Relaxed structures: F-43m GaAs(100) on P4/nmm Ba2OTe(001)

8 cells of GaAs(100) on 5 of Ba2OTe(001), with [001] along [120]; the film is strained by −0.2% and −0.2% in the plane and +0.2% along its normal. The learned potential PET-MAD placed the film on the substrate, for up to three pairs of terminations. DFT then relaxed up to 6 Å on each side of the interface, with the rest of the substrate held and the rest of the film rigid, and the same atoms of each slab alone.

The strained slab of F-43m GaAs(100) alone (64 As and 64 Ga atoms), relaxed in r2SCAN+rVV10:
128
Lattice="5.0417 10.0835 0 -10.0835 5.0417 0 0 0 33.6" pbc="T T F"
Ga -1.264 2.512 6.632
Ga -6.305 5.034 6.634
Ga 1.257 7.554 6.634
Ga -3.785 10.075 6.632
As -0.541 0.347 6.771
As -5.583 2.868 6.773
As -1.984 4.679 6.77
As 1.98 5.389 6.772
As -7.027 7.199 6.771
As -3.062 7.909 6.771
As 0.536 9.72 6.772
As -4.506 12.241 6.77
Ga -3.783 3.773 8.29
Ga -0.003 5.033 8.291
Ga -8.825 6.294 8.291
Ga -5.044 7.553 8.291
Ga -1.263 8.814 8.291
Ga 2.519 10.075 8.291
Ga -6.304 11.336 8.291
Ga -2.524 12.595 8.291
As -3.151 1.883 9.727
As 0.627 3.142 9.728
As -8.192 4.404 9.728
As -4.415 5.662 9.728
As -0.629 6.925 9.728
As 3.147 8.184 9.728
As -5.671 9.445 9.727
As -1.894 10.705 9.728
Ga -1.262 2.513 11.142
Ga -6.304 5.034 11.142
Ga -2.522 6.295 11.138
Ga 1.259 7.555 11.142
Ga -7.564 8.815 11.139
Ga -3.783 10.076 11.142
Ga -0.002 11.336 11.139
Ga -5.043 13.857 11.138
As -0.631 0.623 12.555
As -5.673 3.144 12.555
As -1.891 4.404 12.555
As 1.89 5.665 12.555
As -6.933 6.925 12.555
As -3.152 8.185 12.555
As 0.63 9.446 12.555
As -4.412 11.967 12.555
Ga -3.782 3.774 13.97
Ga 0 5.034 13.97
Ga -8.823 6.295 13.97
Ga -5.042 7.555 13.97
Ga -1.261 8.816 13.97
Ga 2.52 10.076 13.97
Ga -6.303 11.336 13.97
Ga -2.521 12.597 13.97
As -3.152 1.883 15.385
As 0.63 3.144 15.385
As -8.193 4.404 15.385
As -4.412 5.665 15.385
As -0.631 6.925 15.385
As 3.151 8.185 15.385
As -5.673 9.446 15.385
As -1.891 10.706 15.385
Ga -1.261 2.513 16.801
Ga -6.303 5.034 16.801
Ga -2.521 6.295 16.801
Ga 1.26 7.555 16.801
Ga -7.563 8.816 16.801
Ga -3.782 10.076 16.801
Ga -0.001 11.336 16.801
Ga -5.042 13.857 16.801
As -0.631 0.623 18.216
As -5.673 3.144 18.216
As -1.891 4.404 18.216
As 1.89 5.665 18.216
As -6.933 6.925 18.216
As -3.152 8.185 18.216
As 0.63 9.446 18.216
As -4.412 11.967 18.216
Ga -3.782 3.774 19.631
Ga 0 5.034 19.631
Ga -8.823 6.295 19.631
Ga -5.042 7.555 19.631
Ga -1.261 8.816 19.631
Ga 2.52 10.076 19.631
Ga -6.303 11.336 19.631
Ga -2.521 12.597 19.631
As -3.152 1.883 21.047
As 0.63 3.144 21.047
As -8.193 4.404 21.047
As -4.412 5.665 21.047
As -0.631 6.925 21.047
As 3.151 8.185 21.047
As -5.673 9.446 21.047
As -1.891 10.706 21.047
Ga -1.261 2.513 22.462
Ga -6.303 5.034 22.462
Ga -2.521 6.295 22.462
Ga 1.26 7.555 22.462
Ga -7.563 8.816 22.462
Ga -3.782 10.076 22.462
Ga -0.001 11.336 22.462
Ga -5.042 13.857 22.462
As -0.627 0.621 23.869
As -5.668 3.142 23.869
As -1.889 4.408 23.867
As 1.894 5.662 23.869
As -6.93 6.929 23.867
As -3.147 8.183 23.869
As 0.632 9.45 23.867
As -4.409 11.97 23.867
Ga -3.778 3.775 25.317
Ga 0.002 5.032 25.319
Ga -8.82 6.296 25.317
Ga -5.039 7.553 25.319
Ga -1.257 8.817 25.317
Ga 2.523 10.074 25.319
Ga -6.299 11.338 25.317
Ga -2.519 12.595 25.319
As -2.868 1.977 26.825
As 0.358 3.053 26.825
As -7.91 4.498 26.825
As -4.684 5.573 26.825
As -0.347 7.019 26.825
As 2.879 8.094 26.825
As -5.389 9.54 26.825
As -2.163 10.615 26.825
Ga -2.514 6.294 26.924
Ga -7.556 8.815 26.924
Ga 0.007 11.336 26.924
Ga -5.035 13.857 26.924

The interface (64 As, 40 Ba, 64 Ga, 20 O and 20 Te atoms), relaxed in r2SCAN+rVV10:
208
Lattice="5.0417 10.0835 0 -10.0835 5.0417 0 0 0 56" pbc="T T F"
Ba -5.038 2.524 6.618
Ba 0.003 2.524 6.618
Ba -5.038 7.565 6.618
Ba 0.003 7.565 6.618
Ba -5.038 12.607 6.618
Te -7.561 5.045 6.939
Te -2.519 5.045 6.939
Te 2.523 5.045 6.939
Te -2.519 10.087 6.939
Te 2.523 10.087 6.939
O -5.037 2.526 8.998
O 0.005 2.526 8.998
O -5.037 7.567 8.998
O 0.005 7.567 8.998
O -5.037 12.609 8.998
Ba -2.528 2.521 9.899
Ba -5.048 5.042 9.904
Ba -0.006 5.042 9.904
Ba -7.57 7.563 9.899
Ba -2.528 7.563 9.899
Ba 2.514 7.563 9.899
Ba -5.048 10.083 9.904
Ba -0.006 10.083 9.904
Ba 5.036 10.083 9.904
Ba -2.528 12.605 9.899
O -7.563 5.042 10.78
O -2.521 5.042 10.78
O 2.521 5.042 10.78
O -2.521 10.084 10.78
O 2.521 10.084 10.78
Te -5.042 2.521 12.865
Te 0 2.521 12.865
Te -5.042 7.563 12.865
Te 0 7.563 12.865
Te -5.042 12.604 12.865
Ba -7.563 5.042 13.219
Ba -2.521 5.042 13.219
Ba 2.521 5.042 13.219
Ba -2.521 10.084 13.219
Ba 2.521 10.084 13.219
Ba -5.042 2.521 16.533
Ba 0 2.521 16.533
Ba -5.042 7.563 16.533
Ba 0 7.563 16.533
Ba -5.042 12.604 16.533
Te -7.563 5.042 16.887
Te -2.521 5.042 16.887
Te 2.521 5.042 16.887
Te -2.521 10.084 16.887
Te 2.521 10.084 16.887
O -5.042 2.521 18.972
O 0 2.521 18.972
O -5.042 7.563 18.972
O 0 7.563 18.972
O -5.042 12.604 18.972
Ba -2.51 2.514 19.881
Ba -10.078 5.043 19.888
Ba -5.042 5.045 19.858
Ba -0.007 5.043 19.886
Ba -7.573 7.572 19.881
Ba -2.509 7.571 19.897
Ba 2.521 7.564 19.865
Ba -5.042 10.085 19.899
Ba 0 10.081 19.899
Ba -2.535 12.599 19.895
O -7.547 5.038 20.805
O -2.538 5.046 20.804
O 2.522 5.046 20.795
O 2.519 10.085 20.8
O -2.52 10.086 20.856
Te -0.001 2.524 22.819
Te -5.041 7.579 22.808
Te -0.011 7.586 22.772
Te -5.029 12.586 22.774
Te 0 12.588 22.82
Ba -2.508 4.985 23.229
Ba -7.576 5.109 23.229
Ba 2.466 5.077 23.224
Ba 2.576 10.053 23.229
Ba -2.524 10.08 23.278
As -6.021 8.262 25.828
As 0.925 11.952 25.798
As -1.374 6.897 25.923
As -3.716 13.305 25.923
Ga -2.581 1.736 27.657
Ga -7.52 4.201 27.722
Ga -2.618 5.93 27.723
Ga 0.128 6.825 27.707
Ga -7.569 8.393 27.664
Ga -4.946 9.272 27.678
Ga -0.134 10.95 27.669
Ga -5.218 13.395 27.706
As 3.764 10.139 28.948
As -2.51 3.82 28.969
As 1.23 5.04 28.952
As -7.622 6.311 28.973
As -3.809 7.597 29.038
As 0.028 8.886 28.995
As -5.119 11.335 28.999
As -1.279 12.62 29.033
Ga -4.42 3.211 30.418
Ga -0.641 4.405 30.425
Ga -9.492 5.726 30.427
Ga -5.711 6.921 30.42
Ga -1.899 8.249 30.421
Ga 1.91 9.466 30.432
Ga -6.999 10.75 30.437
Ga -3.187 11.967 30.419
As -1.271 6.329 31.826
As -6.339 8.839 31.831
As 1.251 11.377 31.83
As -3.817 13.886 31.826
As -0.023 2.546 31.865
As -5.065 5.066 31.854
As 2.497 7.589 31.863
As -2.544 10.108 31.853
Ga -1.914 1.915 33.256
Ga -6.956 4.436 33.256
Ga -3.174 5.696 33.256
Ga 0.607 6.957 33.256
Ga -8.216 8.217 33.256
Ga -4.435 9.478 33.256
Ga -0.653 10.738 33.256
Ga -5.695 13.259 33.256
As -2.544 3.806 34.672
As 1.237 5.066 34.672
As -7.586 6.327 34.672
As -3.804 7.587 34.672
As -0.023 8.847 34.672
As 3.758 10.108 34.672
As -5.065 11.368 34.672
As -1.284 12.629 34.672
Ga -4.435 3.175 36.087
Ga -0.653 4.436 36.087
Ga -9.476 5.696 36.087
Ga -5.695 6.957 36.087
Ga -1.914 8.217 36.087
Ga 1.867 9.478 36.087
Ga -6.956 10.738 36.087
Ga -3.174 11.998 36.087
As -0.023 2.545 37.502
As -5.065 5.066 37.502
As -1.284 6.327 37.502
As 2.498 7.587 37.502
As -6.325 8.847 37.502
As -2.544 10.108 37.502
As 1.237 11.368 37.502
As -3.804 13.889 37.502
Ga -1.914 1.915 38.918
Ga -6.956 4.436 38.918
Ga -3.174 5.696 38.918
Ga 0.607 6.957 38.918
Ga -8.216 8.217 38.918
Ga -4.435 9.478 38.918
Ga -0.653 10.738 38.918
Ga -5.695 13.259 38.918
As -2.544 3.806 40.333
As 1.237 5.066 40.333
As -7.586 6.327 40.333
As -3.804 7.587 40.333
As -0.023 8.847 40.333
As 3.758 10.108 40.333
As -5.065 11.368 40.333
As -1.284 12.629 40.333
Ga -4.435 3.175 41.748
Ga -0.653 4.436 41.748
Ga -9.476 5.696 41.748
Ga -5.695 6.957 41.748
Ga -1.914 8.217 41.748
Ga 1.867 9.478 41.748
Ga -6.956 10.738 41.748
Ga -3.174 11.998 41.748
As -0.023 2.545 43.164
As -5.065 5.066 43.164
As -1.284 6.327 43.164
As 2.498 7.587 43.164
As -6.325 8.847 43.164
As -2.544 10.108 43.164
As 1.237 11.368 43.164
As -3.804 13.889 43.164
Ga -1.934 1.909 44.582
Ga -6.976 4.43 44.582
Ga -3.156 5.705 44.581
Ga 0.587 6.951 44.582
Ga -8.197 8.226 44.581
Ga -4.455 9.471 44.582
Ga -0.635 10.747 44.581
Ga -5.677 13.268 44.581
As -2.552 3.804 46.017
As 1.232 5.065 46.019
As -7.594 6.325 46.017
As -3.81 7.586 46.019
As -0.031 8.845 46.017
As 3.753 10.107 46.019
As -5.073 11.366 46.017
As -1.289 12.628 46.019
Ga -0.504 3.959 47.342
Ga -5.546 6.48 47.342
Ga 2.017 9.001 47.342
Ga -3.025 11.522 47.342
Ga 0.446 1.118 47.35
Ga -4.596 3.639 47.35
Ga 2.966 6.16 47.35
Ga -2.075 8.681 47.35
As -0.029 2.545 49.133
As -5.071 5.066 49.133
As 2.492 7.587 49.133
As -2.55 10.107 49.133

The strained slab of F-43m GaAs(100) alone (64 As and 64 Ga atoms), relaxed in r2SCAN+rVV10:
128
Lattice="5.0417 10.0835 0 -10.0835 5.0417 0 0 0 38.4" pbc="T T F"
As -1.282 6.33 7.566
As -6.298 8.778 7.567
As 1.254 11.33 7.566
As -3.798 13.883 7.566
Ga -2.401 1.755 9.357
Ga -7.443 4.279 9.357
Ga -2.686 5.865 9.355
Ga 0.119 6.8 9.357
Ga -7.725 8.382 9.354
Ga -4.921 9.318 9.357
Ga -0.163 10.903 9.354
Ga -5.206 13.428 9.355
As -2.545 3.809 10.693
As 1.243 5.071 10.693
As -7.588 6.33 10.697
As -3.799 7.593 10.697
As -0.024 8.851 10.697
As 3.763 10.113 10.697
As -5.068 11.372 10.693
As -1.279 12.633 10.693
Ga -4.439 3.197 12.132
Ga -0.644 4.419 12.127
Ga -9.48 5.716 12.135
Ga -5.687 6.942 12.128
Ga -1.917 8.237 12.134
Ga 1.876 9.463 12.129
Ga -6.96 10.76 12.134
Ga -3.166 11.981 12.127
As -1.279 6.327 13.538
As -6.322 8.85 13.538
As 1.241 11.371 13.538
As -3.8 13.889 13.538
As -0.02 2.549 13.556
As -5.062 5.071 13.556
As 2.501 7.592 13.556
As -2.541 10.111 13.556
Ga -1.911 1.92 14.958
Ga -6.952 4.441 14.958
Ga -3.171 5.701 14.958
Ga 0.61 6.962 14.958
Ga -8.213 8.222 14.958
Ga -4.432 9.482 14.958
Ga -0.65 10.743 14.958
Ga -5.692 13.264 14.958
As -2.541 3.811 16.374
As 1.24 5.071 16.374
As -7.583 6.331 16.374
As -3.801 7.592 16.374
As -0.02 8.852 16.374
As 3.761 10.113 16.374
As -5.062 11.373 16.374
As -1.28 12.633 16.374
Ga -4.432 3.18 17.789
Ga -0.65 4.441 17.789
Ga -9.473 5.701 17.789
Ga -5.692 6.962 17.789
Ga -1.911 8.222 17.789
Ga 1.871 9.482 17.789
Ga -6.952 10.743 17.789
Ga -3.171 12.003 17.789
As -0.02 2.55 19.204
As -5.062 5.071 19.204
As -1.281 6.331 19.204
As 2.501 7.592 19.204
As -6.322 8.852 19.204
As -2.541 10.113 19.204
As 1.24 11.373 19.204
As -3.801 13.894 19.204
Ga -1.911 1.92 20.62
Ga -6.952 4.441 20.62
Ga -3.171 5.701 20.62
Ga 0.61 6.962 20.62
Ga -8.213 8.222 20.62
Ga -4.432 9.482 20.62
Ga -0.65 10.743 20.62
Ga -5.692 13.264 20.62
As -2.541 3.811 22.035
As 1.24 5.071 22.035
As -7.583 6.331 22.035
As -3.801 7.592 22.035
As -0.02 8.852 22.035
As 3.761 10.113 22.035
As -5.062 11.373 22.035
As -1.28 12.633 22.035
Ga -4.432 3.18 23.45
Ga -0.65 4.441 23.45
Ga -9.473 5.701 23.45
Ga -5.692 6.962 23.45
Ga -1.911 8.222 23.45
Ga 1.871 9.482 23.45
Ga -6.952 10.743 23.45
Ga -3.171 12.003 23.45
As -0.02 2.55 24.866
As -5.062 5.071 24.866
As -1.281 6.331 24.866
As 2.501 7.592 24.866
As -6.322 8.852 24.866
As -2.541 10.113 24.866
As 1.24 11.373 24.866
As -3.801 13.894 24.866
Ga -1.931 1.914 26.284
Ga -6.973 4.434 26.284
Ga -3.153 5.71 26.283
Ga 0.59 6.955 26.284
Ga -8.194 8.231 26.283
Ga -4.452 9.476 26.284
Ga -0.632 10.752 26.283
Ga -5.673 13.272 26.283
As -2.549 3.808 27.719
As 1.235 5.07 27.721
As -7.591 6.329 27.719
As -3.807 7.591 27.721
As -0.028 8.85 27.719
As 3.756 10.112 27.721
As -5.07 11.371 27.719
As -1.286 12.633 27.721
Ga -0.501 3.964 29.044
Ga -5.543 6.485 29.044
Ga 2.02 9.006 29.044
Ga -3.022 11.527 29.044
Ga 0.449 1.123 29.052
Ga -4.593 3.644 29.052
Ga 2.97 6.164 29.052
Ga -2.072 8.685 29.052
As -0.026 2.55 30.835
As -5.067 5.07 30.835
As 2.495 7.591 30.835
As -2.546 10.112 30.835
